Relaxed structures from a DFT study of an O vacancy near the interface of SiO2 on GaN(1-100)

They can include metastable forms and reference structures, such as a clean host or a free molecule. Learned potentials proposed many of the starting structures, and made any amorphous part.

A periodic cell (Ga160H8N160O139Si70, charge +2), relaxed in HSE06:
537
Lattice="12.7344 10.3688 0 -12.7344 10.3688 0 -0.7418 0.9081 25.2844" pbc="T T T"
N -1.822 4.736 0.411
N -1.825 15.076 0.417
Ga -1.803 2.785 0.645
N 4.58 4.815 0.606
Ga 1.409 8.056 0.605
N -1.881 9.912 0.637
N 1.493 10.049 0.597
Ga -1.822 13.096 0.59
N 4.591 15.226 0.624
Ga 1.401 2.83 0.747
N -5.002 4.598 0.675
N 1.401 4.763 0.682
Ga -4.987 8.015 0.719
Ga -1.791 7.968 0.689
Ga 7.759 7.983 0.683
N 10.886 9.868 0.721
N -11.334 10.058 0.677
Ga 1.422 13.161 0.69
N -5.012 14.966 0.681
N 1.416 15.118 0.681
Ga -1.78 18.258 0.696
Ga 1.42 18.41 0.726
Ga 4.567 8.055 0.796
N 4.665 10.012 0.784
N 7.767 9.969 0.825
Ga -8.159 13.219 0.771
Ga 4.622 13.254 0.782
Ga -8.148 8.021 0.915
N -8.135 9.975 0.91
N -5.051 9.986 0.92
Ga -5.015 13.055 0.924
Ga 7.771 13.053 0.886
Ga -3.388 5.378 1.546
Ga -0.239 5.457 1.491
Ga -0.199 10.613 1.494
Ga -3.392 15.709 1.545
Ga -0.236 15.765 1.489
Ga -0.216 0.271 1.633
N -0.219 2.209 1.62
Ga 6.176 5.408 1.639
Ga 2.986 5.484 1.597
N -3.383 7.323 1.639
N -0.167 7.4 1.601
N -0.212 12.564 1.565
Ga 2.985 15.831 1.621
N -3.381 17.668 1.626
N -0.162 17.733 1.613
Ga -6.538 5.407 1.661
N -6.539 7.348 1.733
N 2.941 7.425 1.666
N 6.182 7.361 1.664
Ga -3.385 10.582 1.723
Ga 3.02 10.652 1.677
N -3.342 12.527 1.7
N 9.427 12.53 1.723
N -9.763 12.605 1.705
N 3.019 12.606 1.665
N 2.946 17.778 1.737
Ga 6.186 10.627 1.795
Ga 9.348 10.597 1.755
Ga -9.755 10.667 1.762
N -6.647 12.572 1.814
N 6.164 12.566 1.789
Ga -6.581 10.639 1.875
N -3.374 4.779 3.412
N -0.222 4.802 3.359
N 2.978 4.816 3.433
Ga -0.188 8.018 3.439
N -0.196 9.981 3.368
Ga -0.214 13.185 3.417
N -3.381 15.138 3.411
N -0.219 15.151 3.356
N 2.986 15.17 3.445
N -0.204 20.332 3.439
Ga -3.354 2.831 3.532
Ga -0.218 2.849 3.467
Ga 2.971 2.866 3.531
Ga -3.375 7.975 3.483
Ga 2.956 8.027 3.499
Ga 6.174 7.991 3.513
Ga 9.356 7.961 3.477
N -3.379 9.934 3.522
N 9.36 9.924 3.528
N -9.775 9.978 3.54
N 2.989 9.985 3.479
Ga -3.365 13.184 3.51
Ga 2.989 13.213 3.499
N -6.577 15.169 3.48
N 6.17 15.155 3.49
Ga -0.194 18.364 3.47
Ga -9.776 8.018 3.565
Ga -6.555 7.993 3.567
N -6.584 9.945 3.633
N 6.178 9.946 3.566
Ga -6.593 13.222 3.599
Ga 6.177 13.207 3.585
N -1.771 2.183 4.425
N 1.362 2.21 4.402
Ga -4.953 5.417 4.4
Ga -1.783 5.43 4.359
Ga 1.363 5.44 4.352
Ga 4.557 5.445 4.403
N -4.952 7.361 4.44
N -1.766 7.376 4.392
N 1.373 7.388 4.411
N 4.557 7.39 4.412
N 7.77 7.361 4.416
Ga -11.375 10.624 4.429
Ga -1.763 10.593 4.38
Ga 1.371 10.617 4.363
Ga 4.564 10.61 4.44
Ga 10.956 10.596 4.423
N -4.964 12.556 4.431
N -1.771 12.55 4.395
N 1.374 12.574 4.365
N 4.566 12.564 4.435
N 7.79 12.551 4.444
Ga -4.962 15.784 4.388
Ga -1.785 15.777 4.352
Ga 1.364 15.786 4.355
Ga 4.566 15.8 4.411
N -1.776 17.731 4.394
N 1.363 17.741 4.438
N -8.175 7.379 4.451
Ga -8.188 10.617 4.49
Ga -4.955 10.597 4.466
Ga 7.775 10.593 4.461
N -8.195 12.571 4.463
Ga 1.366 2.841 6.247
N -4.962 4.781 6.233
N -1.792 4.787 6.203
N 1.368 4.794 6.196
N 4.562 4.796 6.234
Ga -1.771 8.01 6.242
N -11.365 9.97 6.247
N -1.777 9.964 6.216
N 1.378 9.975 6.199
N 10.951 9.958 6.244
Ga -1.79 13.195 6.231
Ga 1.372 13.199 6.214
N -4.969 15.152 6.223
N -1.794 15.152 6.196
N 1.369 15.155 6.196
N 4.569 15.157 6.237
Ga -1.791 2.832 6.26
Ga -8.179 8.014 6.295
Ga -4.965 8.008 6.278
Ga 1.38 8.02 6.253
Ga 4.555 8.015 6.263
Ga 7.763 8.005 6.262
N -8.188 9.965 6.293
N -4.97 9.96 6.28
N 4.56 9.966 6.253
N 7.766 9.958 6.273
Ga -8.179 13.212 6.286
Ga -4.966 13.198 6.265
Ga 4.567 13.203 6.263
Ga 7.776 13.197 6.278
Ga -1.778 18.372 6.251
Ga 1.374 18.382 6.281
Ga 2.955 5.433 7.144
N -0.209 12.559 7.141
N 2.963 12.561 7.13
Ga -6.564 15.794 7.149
Ga 2.96 15.795 7.141
N -0.213 2.192 7.173
Ga -3.37 5.419 7.165
Ga -0.212 5.428 7.158
N -6.576 7.373 7.176
N -3.358 7.37 7.162
N -0.19 7.379 7.2
N 2.962 7.384 7.193
N 6.154 7.375 7.162
Ga -9.782 10.609 7.19
Ga -6.577 10.606 7.174
Ga -3.364 10.604 7.159
Ga -0.198 10.604 7.151
Ga 2.959 10.606 7.151
Ga 6.156 10.604 7.162
Ga 9.362 10.603 7.176
N -9.781 12.564 7.16
N -6.567 12.563 7.16
N -3.374 12.561 7.168
N 6.171 12.56 7.158
N 9.362 12.559 7.194
Ga -3.375 15.786 7.153
Ga -0.215 15.79 7.152
Ga 6.173 15.791 7.155
N -3.369 17.739 7.159
N -0.2 17.744 7.213
N 2.958 17.749 7.213
Ga -0.208 20.973 7.186
Ga -0.222 2.834 9.007
N -3.376 4.781 9.002
N -0.221 4.79 8.997
N 2.952 4.792 8.972
Ga -6.589 8.014 9.017
Ga -3.36 8.014 8.993
Ga 6.144 8.014 9.005
N -9.78 9.968 9.008
N -6.588 9.964 8.989
N -3.379 9.97 8.984
N -0.202 9.963 8.978
N 2.959 9.967 8.975
N 6.147 9.963 8.979
N 9.356 9.971 9.001
Ga -9.776 13.203 8.988
Ga -6.565 13.208 8.992
Ga -3.388 13.203 9.012
Ga -0.221 13.203 8.973
Ga 2.965 13.201 8.958
Ga 6.169 13.205 8.991
Ga 9.35 13.2 9.04
N -6.56 15.161 8.982
N -3.379 15.153 8.989
N -0.223 15.161 8.989
N 2.958 15.159 8.966
N 6.172 15.158 8.986
Ga -3.364 18.383 8.996
N -0.207 20.332 9.009
Ga -0.177 8.014 9.057
Ga 2.958 8.022 9.054
Ga -0.183 18.383 9.072
Ga 2.957 18.391 9.073
N 1.373 12.544 9.844
N 1.368 2.176 9.887
Ga -4.968 5.404 9.932
Ga 1.368 5.449 9.918
Ga 4.562 5.44 9.865
N -4.967 7.357 9.861
N -1.779 7.362 9.946
N 7.763 7.36 9.861
Ga -8.181 10.591 9.919
Ga -4.992 10.623 9.874
Ga -1.786 10.61 9.899
Ga 1.382 10.579 9.923
Ga 4.55 10.591 9.9
Ga 7.736 10.621 9.88
Ga 10.946 10.609 9.931
N -8.164 12.551 9.866
N -4.987 12.58 9.939
N -1.797 12.571 9.927
N 4.567 12.55 9.855
Ga -4.963 15.776 9.931
Ga 1.372 15.822 9.9
Ga 4.56 15.806 9.873
N -1.795 2.201 9.971
Ga -1.802 5.407 9.965
N -8.182 7.388 9.985
N 4.551 7.389 9.972
Ga -11.356 10.578 9.957
N 7.742 12.576 9.95
Ga -1.808 15.782 9.953
N -1.785 17.737 9.958
N 1.403 7.394 10.071
N 1.399 17.767 10.084
Ga -4.967 8.036 11.646
Ga 7.765 8.037 11.649
Ga 1.377 13.239 11.623
Ga 1.374 2.861 11.673
N 1.351 4.824 11.729
N 4.568 4.802 11.66
N 1.382 9.932 11.744
N -8.203 9.957 11.736
N -5.014 9.98 11.669
N -1.788 9.956 11.708
N 4.525 9.956 11.716
N 7.716 9.98 11.676
N 10.948 9.958 11.744
Ga -8.172 13.216 11.663
Ga 4.55 13.212 11.655
N 1.359 15.2 11.702
N 4.561 15.168 11.67
Ga -1.784 2.844 11.821
N -4.958 4.773 11.782
N -1.829 4.793 11.823
Ga -1.782 8.009 11.763
Ga 4.567 8.024 11.84
N -11.35 9.931 11.777
Ga -5.01 13.207 11.8
Ga -1.795 13.221 11.767
Ga 7.712 13.201 11.812
N -4.943 15.15 11.786
N -1.839 15.169 11.806
Ga -1.784 18.379 11.782
Ga -8.16 8.021 11.853
Ga 1.406 8.012 12.003
Ga 1.408 18.38 12.024
N -9.769 12.601 12.531
N 2.946 12.597 12.506
Ga 2.988 5.408 12.628
N -6.487 7.333 12.614
N 6.239 7.338 12.608
N -3.418 7.426 12.639
Ga -3.406 10.583 12.584
Ga 9.317 10.582 12.601
N -3.393 12.516 12.627
N -0.164 12.527 12.597
Ga 6.143 15.744 12.649
Ga -6.586 15.754 12.633
Ga 2.981 15.766 12.641
N -0.157 2.141 12.689
Ga -6.596 10.548 12.665
Ga 6.123 10.543 12.661
Ga -9.77 10.62 12.729
Ga -0.205 10.559 12.669
Ga 2.955 10.617 12.704
N -6.625 12.514 12.709
N 6.085 12.505 12.707
N 9.332 12.516 12.657
Ga -0.214 15.746 12.729
N -3.423 17.8 12.652
Ga -0.2 20.909 12.724
Ga -3.414 5.447 12.794
Ga -0.217 5.364 12.774
Ga -3.402 15.821 12.819
N -0.249 7.327 12.886
N -0.25 17.693 12.905
N 3.085 7.356 13.085
N 3.095 17.718 13.103
H -3.363 12.783 13.611
H 9.331 12.789 13.64
O 2.961 4.463 14.139
O 2.884 14.81 14.144
Si -3.52 8.182 14.247
O -6.646 9.543 14.186
O 6.064 9.539 14.183
O -0.257 9.635 14.241
O -3.567 9.775 14.178
O 9.153 9.779 14.197
H -9.861 10.309 14.213
H 2.875 10.293 14.186
Si 0.037 13.158 14.222
Si 2.887 13.225 14.152
Si -9.778 13.25 14.168
O -0.162 14.739 14.233
O -6.72 14.793 14.162
O 5.975 14.768 14.171
Si 0.095 2.766 14.321
O -0.198 4.336 14.286
Si -6.364 7.974 14.258
Si 6.348 7.971 14.255
Si -6.932 13.223 14.309
Si 5.746 13.199 14.309
Si -3.532 18.554 14.259
O -0.222 19.962 14.286
Si -0.596 8.094 14.474
Si -0.594 18.429 14.518
O -3.441 5.066 14.572
O -3.347 15.481 14.617
O 1.586 2.361 14.839
O -8.403 12.725 14.816
O 1.494 12.672 14.769
O 4.265 12.714 14.806
O 5.181 7.087 14.943
Si 3.595 7.444 14.867
O -4.908 7.62 14.892
O 7.807 7.621 14.891
O -2.129 7.747 14.921
Si 3.624 17.818 14.873
O -2.142 18.126 14.94
O -7.525 7.089 14.951
O -1.132 12.394 15.024
O -0.864 1.873 15.246
O 6.67 12.51 15.408
O -5.983 12.586 15.415
O -9.11 8.899 15.637
O 3.586 8.886 15.643
O 0.184 7.408 15.697
O 2.824 6.407 15.836
O 0.147 17.718 15.759
O 2.882 16.786 15.87
Si -3.503 4.661 16.117
Si -3.429 15.193 16.194
O -2.565 3.374 16.344
Si -1.42 12.783 16.558
O -2.346 14.072 16.611
O 7.782 14.504 16.581
O -4.86 14.586 16.597
Si -1.479 2.269 16.67
Si 7.15 13.059 16.841
Si -5.557 13.177 16.855
O -3.117 5.753 17.237
Si 3.79 9.148 17.237
Si -8.828 9.176 17.217
Si 0.046 7.621 17.304
O 10.61 11.312 17.342
O -2.083 11.518 17.286
O 8.036 11.796 17.284
O -0.021 13.125 17.265
O -3.218 16.378 17.29
O -4.674 11.946 17.352
Si 0.11 17.932 17.372
Si 2.705 6.398 17.461
O 0.298 9.197 17.535
Si 2.814 16.793 17.497
O 2.688 10.267 17.62
O 0.435 19.503 17.568
O -0.387 2.886 17.682
O -9.914 10.293 17.662
O -7.388 9.657 17.808
O 1.173 6.633 17.905
O 3.583 7.685 17.938
O 5.163 9.705 17.91
O 1.267 16.952 17.943
O -9.098 7.749 17.959
O 6.099 13.326 18.026
O -6.677 13.491 17.968
O -1.326 7.326 18.058
O 3.192 5.031 18.171
Si 9.27 11.492 18.221
Si -3.403 11.553 18.204
O 3.455 15.514 18.245
O -1.235 17.66 18.208
Si -2.66 6.579 18.528
Si -11.28 9.98 18.465
Si 1.341 9.979 18.461
Si -2.626 16.981 18.658
O -3.581 10.096 18.784
Si 0.426 12.879 18.789
O -3.841 7.576 18.981
O -11.944 11.314 19.008
O 1.717 13.755 19.003
Si 0.234 2.44 19.099
O 8.994 10.188 19.094
O 0.731 11.326 19.053
O 9.486 12.82 19.142
O -3.251 12.692 19.34
O -3.716 18.017 19.276
O 1.422 3.452 19.417
Si 2.918 4.011 19.409
Si -7.022 9.931 19.385
Si -7.139 13.016 19.435
O -8.747 13.171 19.411
Si 3.072 14.44 19.406
Si 5.489 9.91 19.497
Si 5.742 12.975 19.55
Si -4.131 8.955 19.746
O 1.729 8.981 19.653
O -6.712 11.485 19.654
O 4.182 13.309 19.65
O 1.825 19.417 19.726
O 6.004 11.409 19.829
O -0.713 13.358 19.812
O -2.324 5.764 19.909
O 6.746 8.939 19.861
Si 8.354 8.956 19.888
O -5.737 9.097 19.91
O -2.321 16.008 19.938
O -0.88 2.439 20.282
O -8.32 9.574 20.284
O 4.185 9.654 20.433
Si -2.079 12.803 20.445
Si -2.465 2.514 20.546
Si -9.652 8.781 20.668
O -6.454 13.845 20.666
O 6.592 13.802 20.678
O 3.099 4.73 20.83
Si 2.838 8.807 20.792
O 3.393 17.611 20.836
O 3.315 7.291 20.909
O 2.88 15.123 20.857
O -1.818 11.306 20.954
O -4.657 5.604 21.127
O -3.288 9.088 21.143
O -4.581 15.67 21.135
O 5.474 5.877 21.229
Si -3.054 5.341 21.287
O 9.628 11.635 21.345
Si -2.976 15.459 21.321
O 5.361 16.029 21.255
O -2.835 3.76 21.456
Si 3.874 5.939 21.514
O 8.779 9.157 21.496
O -2.598 13.897 21.51
Si -6.074 15.171 21.506
Si 6.712 15.184 21.517
Si 3.783 16.244 21.543
O -0.694 9.001 21.793
Si -2.032 9.929 21.764
O 2.029 9.188 22.125
O -10.204 9.286 22.098
Si 9.323 10.419 22.28
O -2.404 5.943 22.671
O -2.397 16.17 22.698
Si 0.563 9.305 22.797
O 3.495 5.818 23.096
O -12.329 10.799 23.125
O 0.304 10.886 23.145
O 6.81 15.035 23.143
O -6.023 15.057 23.139
O 3.384 16.273 23.122
Si -11.163 9.633 23.264
O -2.269 10.444 23.272
O 10.563 10.405 23.328
O 8.339 10.992 23.649
O -4.566 11.082 23.848
O 5.487 11.095 23.829
O 2.657 11.315 23.822
O -7.371 10.992 23.93
O -4.458 6.667 23.983
O -10.224 10.96 24.008
O -4.45 16.991 23.964
Si -2.851 6.544 24.111
O -7.097 6.764 24.065
O 5.65 6.828 24.136
Si -2.843 16.84 24.109
Si -5.801 5.852 24.231
O 0.562 8.438 24.157
Si -5.822 16.221 24.235
O 0.989 18.903 24.245
Si -3.016 11.417 24.277
Si 1.115 11.677 24.259
O -2.511 2.6 24.418
O 0.74 2.876 24.394
Si 4.055 6.63 24.358
O -2.281 7.985 24.407
H 7.091 8.755 24.438
Si 9.95 11.42 24.434
Si -11.805 11.691 24.375
O -2.686 12.983 24.358
O 0.812 13.239 24.365
Si 4.059 17.025 24.371
O -2.253 18.296 24.387
O 3.499 8.107 24.514
H -5.745 8.726 24.489
Si 6.917 11.509 24.484
Si 4.071 11.683 24.47
O -8.942 13.109 24.539
O 4.197 13.272 24.531
O -9.124 8.176 24.559
Si -8.748 11.539 24.586
Si -5.93 11.519 24.565
O 7.201 13.051 24.605
O -5.991 13.094 24.657
H 0.688 5.997 24.999
H 0.717 16.346 24.996
